Relaxed crystal structures

Tl2MgTe2 (Ibam), relaxed in r2SCAN:
{"group": "Ibam", "cell": {"a": 7.28, "b": 14.015, "c": 6.965}, "sites": [["Tl", "8j", 0.1696, 0.3563, 0], ["Mg", "4a", 0, 0, 0.25], ["Te", "8j", 0.2098, 0.1138, 0]]}

K2MgTe2 (Ibam), no spin, relaxed in r2SCAN:
{"group": "Ibam", "cell": {"a": 7.59, "b": 14.198, "c": 7.024}, "sites": [["K", "8j", 0.1694, 0.3563, 0], ["Mg", "4a", 0, 0, 0.25], ["Te", "8j", 0.2038, 0.1089, 0]]}

BaMgTe2 (Pnma), relaxed in r2SCAN:
{"group": "Pnma", "cell": {"a": 8.079, "b": 4.651, "c": 15.109}, "sites": [["Ba", "4c", 0.1242, 0.25, 0.142], ["Mg", "4c", 0.413, 0.25, 0.8943], ["Te", "4c", 0.1236, 0.25, 0.7516], ["Te", "4c", 0.2201, 0.25, 0.476]]}

CsLuMgTe3 (Cmcm), relaxed in r2SCAN:
{"group": "Cmcm", "cell": {"a": 4.474, "b": 17.12, "c": 11.736}, "sites": [["Cs", "4c", 0, 0.2545, 0.25], ["Lu", "4a", 0, 0, 0], ["Mg", "4c", 0, 0.5372, 0.25], ["Te", "4c", 0, 0.9398, 0.25], ["Te", "8f", 0, 0.3818, 0.5483]]}
